Relaxed structures from a DFT study of the gas-phase reaction Al(CH3CH(CH3)O)(CH3)2 + Si(OH)(OSiH3)3 → Al(CH3CH(CH3)O)(CH3)(OH) + Si(CH3)(OSiH3)3; second reactant: a molecular model of a lone silanol, surface modeled: silica

They can include metastable forms and fragments. Learned potentials proposed many of the starting structures.

A free molecule (10 H, 4 O and 4 Si atoms, singlet), relaxed in ωB97X-D3(BJ):
18
pbc="F F F"
O -0.175 0.56 2.199
H -0.302 1.444 2.554
Si 0.012 0.387 0.588
O -1.393 0.492 -0.223
Si -2.384 -0.604 -0.949
H -2.625 -1.759 -0.048
H -1.771 -1.084 -2.213
H -3.667 0.077 -1.245
O 0.621 -1.096 0.358
Si 1.362 -2.234 1.291
H 1.886 -3.281 0.381
H 0.386 -2.835 2.234
H 2.481 -1.626 2.052
O 0.995 1.544 0.017
Si 1.111 2.325 -1.427
H 0.803 1.393 -2.542
H 0.161 3.466 -1.464
H 2.498 2.83 -1.563

A free molecule (1 Al, 4 C, 11 H and 2 O atoms, singlet), relaxed in ωB97X-D3(BJ):
18
pbc="F F F"
Al 0.996 -0.948 0.105
C 2.479 -1.961 -0.627
H 2.991 -1.399 -1.424
H 2.122 -2.904 -1.074
H 3.224 -2.228 0.14
C -2.126 0.293 -0.347
H -2.997 0.957 -0.231
H -2.322 -0.39 -1.188
H -2.021 -0.303 0.575
C -0.853 1.096 -0.602
H -0.991 1.692 -1.523
C -0.534 2.046 0.549
H -1.347 2.775 0.697
H 0.393 2.602 0.341
H -0.404 1.479 1.486
O 0.242 0.227 -0.845
O 0.388 -1.196 1.681
H 0.761 -1.838 2.288

The products' complex (1 Al, 5 C, 23 H, 5 O and 4 Si atoms, singlet), relaxed in ωB97X-D3(BJ):
38
pbc="F F F"
Al -0.047 1.101 1.114
C -2.614 -1.02 1.919
H -2.947 0.026 1.841
H -3.494 -1.659 2.086
H -1.953 -1.109 2.795
C 0.735 0.745 2.855
H 1.288 1.62 3.236
H -0.033 0.506 3.609
H 1.445 -0.099 2.821
C 1.312 3.352 -1.318
H 0.794 3.865 -0.491
H 2.029 4.056 -1.768
H 0.566 3.081 -2.08
C 2.026 2.108 -0.806
H 2.525 1.6 -1.651
C 3.059 2.411 0.27
H 3.526 1.482 0.629
H 2.586 2.915 1.129
H 3.846 3.072 -0.122
O 1.068 1.185 -0.294
O -1.357 2.208 1.07
H -1.758 2.522 0.259
Si -1.737 -1.537 0.39
O -0.459 -0.469 0.179
Si 0.576 -0.416 -1.254
H 2.006 -0.819 -1.209
H 0.157 0.425 -2.406
H -0.003 -1.744 -1.725
O -2.704 -1.419 -0.903
Si -2.8 -2 -2.442
H -2.176 -1.041 -3.385
H -2.137 -3.323 -2.542
H -4.24 -2.142 -2.77
O -1.133 -3.034 0.531
Si 0.212 -3.908 0.172
H 1.423 -3.062 0.324
H 0.276 -5.031 1.141
H 0.137 -4.449 -1.205

The reactants' complex (1 Al, 5 C, 23 H, 5 O and 4 Si atoms, singlet), relaxed in ωB97X-D3(BJ):
38
pbc="F F F"
Al -0.253 0.619 -1.192
C -1.293 2.284 -1.272
H -2.379 2.094 -1.216
H -1.059 2.965 -0.434
H -1.111 2.845 -2.205
C 0.765 -0.005 -2.747
H 1.345 -0.916 -2.516
H 0.098 -0.253 -3.591
H 1.477 0.748 -3.129
C -2.573 -1.28 -1.86
H -2.601 -0.259 -2.279
H -1.836 -1.869 -2.429
H -3.569 -1.723 -2.014
C -2.205 -1.26 -0.377
H -2.962 -0.655 0.16
C -2.197 -2.666 0.214
H -1.909 -2.638 1.276
H -3.19 -3.136 0.138
H -1.473 -3.299 -0.326
O -0.931 -0.665 -0.176
O 1.251 -1.523 1.088
H 0.439 -1.683 0.561
Si 1.296 0.038 1.493
O 1.174 0.994 0.103
Si 2.282 2.212 -0.274
H 3.598 1.597 -0.548
H 2.353 3.149 0.866
H 1.743 2.872 -1.479
O 2.76 0.395 2.079
Si 4.207 -0.397 2.172
H 5.215 0.596 2.615
H 4.579 -0.929 0.838
H 4.115 -1.504 3.153
O 0.171 0.552 2.516
Si -1.47 0.645 2.644
H -1.746 1.311 3.941
H -2.04 1.456 1.546
H -2.071 -0.708 2.66
